Relaxed point defects in Sr2TiO4 (I4/mmm)

Each is one defect in a periodic cell, named by the atoms that it adds and removes. Nearby atoms may have rearranged, and its site needn't be the most stable one. Unless it was free, the lattice is the bulk crystal's, which may come from another functional.

La in place of one Sr atom (LaO36Sr17Ti9, charge +1), loosely relaxed in r2SCAN:
63
Lattice="-5.8332 -5.8332 -6.292 -5.8332 5.8332 -6.292 5.8332 -5.8332 -6.292" pbc="T T T"
O -5.831 -5.831 -16.792
O -3.977 -7.687 -14.58
O -7.687 -3.974 -14.58
O -3.98 -3.98 -14.58
Sr -1.944 -9.716 -14.415
Sr -1.953 -5.833 -14.427
Sr -5.833 -1.963 -14.428
Sr -1.947 -1.952 -14.415
O -0.001 -9.73 -12.565
O -1.954 -7.772 -12.617
O -3.911 -5.834 -12.556
O -5.833 -3.918 -12.565
O -1.953 -3.893 -12.617
O -7.774 -1.953 -12.61
O -3.893 -1.954 -12.61
O 0 -1.936 -12.566
O -9.731 0 -12.558
O -1.937 0.001 -12.558
Ti -3.883 -3.884 -12.546
Sr -9.734 -1.931 -10.755
Sr -1.934 -1.927 -10.754
Sr -1.924 -5.834 -10.75
Sr -5.835 -1.917 -10.746
O 0.001 -7.764 -10.617
O -7.791 -3.872 -10.596
O -3.875 -3.875 -10.595
O 0.001 -3.904 -10.618
O -7.76 0 -10.615
O -3.91 -0.002 -10.616
O -1.977 -5.832 -8.282
O 1.976 -5.833 -8.282
O -5.833 -1.975 -8.285
O -1.857 -1.858 -8.289
O -5.832 1.977 -8.285
Sr -3.89 -3.885 -8.121
Sr 0 -3.869 -8.136
Sr -3.876 0 -8.135
La -0.009 -0.005 -8.128
Sr -3.888 3.881 -8.122
Ti -1.94 -5.835 -6.31
O -0.001 -5.833 -6.326
Ti 1.939 -5.834 -6.309
O -1.941 -3.879 -6.319
O 1.94 -3.88 -6.318
Ti -1.951 -1.953 -6.253
Ti 1.949 -1.952 -6.253
Ti -5.834 -1.941 -6.302
O -3.88 -1.939 -6.326
O 0 -1.914 -6.272
O -5.832 0 -6.32
O -1.925 0 -6.261
Ti -5.834 1.939 -6.303
O -3.881 1.941 -6.326
Ti -1.952 1.948 -6.253
Sr -3.897 -3.905 -4.464
Sr -0.002 -3.919 -4.456
Sr 3.897 -3.906 -4.461
Sr -3.909 0 -4.456
Sr -0.003 0 -4.431
O -1.958 -1.959 -4.304
O 1.956 -1.958 -4.304
O -0.002 -0.001 -1.968
Ti -0.001 -0.001 -0.035

La in place of one Sr atom (LaO36Sr17Ti9, charge +2, atomic moments summing to 0.9 μB), loosely relaxed in r2SCAN:
63
Lattice="-5.8332 -5.8332 -6.292 -5.8332 5.8332 -6.292 5.8332 -5.8332 -6.292" pbc="T T T"
O -7.686 -3.972 -14.591
O -3.984 -3.978 -14.591
Sr -1.949 -9.704 -14.429
Sr -1.951 -5.835 -14.431
Sr -5.831 -1.956 -14.436
Sr -1.95 -1.965 -14.429
O -0.003 -9.735 -12.575
O -1.953 -7.772 -12.623
O -3.911 -5.835 -12.578
O -5.835 -3.92 -12.594
O -1.956 -3.894 -12.62
O -7.777 -1.955 -12.619
O -3.891 -1.955 -12.615
O -0.001 -1.932 -12.575
O -9.737 0.002 -12.566
O -1.93 -0.001 -12.564
Ti -3.872 -3.877 -12.548
Sr -1.916 -5.83 -10.76
Sr -9.734 -1.915 -10.771
Sr -5.835 -1.914 -10.755
Sr -1.931 -1.924 -10.77
O -0.003 -7.771 -10.629
O -3.899 -3.89 -10.609
O 0.005 -3.898 -10.628
O -7.764 0.002 -10.625
O -3.9 -0.004 -10.625
O -0.002 0.002 -10.48
O -1.988 -5.835 -8.284
O 1.991 -5.834 -8.281
O -5.831 -1.98 -8.289
O -1.856 -1.864 -8.299
O 1.851 -1.857 -8.3
O -5.839 1.98 -8.288
Sr -3.891 -3.875 -8.135
Sr -0.001 -3.878 -8.143
Sr -3.879 -0.001 -8.143
La -0.007 -0.003 -8.119
Sr -3.888 3.876 -8.136
Ti -1.942 -5.833 -6.319
O -0.001 -5.835 -6.331
Ti 1.934 -5.836 -6.32
O -1.942 -3.881 -6.324
O 1.942 -3.881 -6.329
Ti -1.962 -1.958 -6.26
Ti 1.959 -1.963 -6.258
Ti -5.836 -1.94 -6.305
O -3.88 -1.941 -6.33
O 0 -1.912 -6.301
O -5.831 0 -6.331
O -1.928 -0.001 -6.285
Ti -5.832 1.937 -6.308
O -3.883 1.939 -6.333
Ti -1.958 1.959 -6.259
Sr -3.905 -3.914 -4.479
Sr 0.005 -3.922 -4.464
Sr 3.892 -3.914 -4.479
Sr -3.913 -0.004 -4.461
Sr -0.006 0.002 -4.452
O -1.934 -1.949 -4.319
O 1.937 -1.941 -4.319
O -1.944 1.943 -4.32
O -0.003 -0.002 -1.988
Ti -0.003 -0.001 -0.095
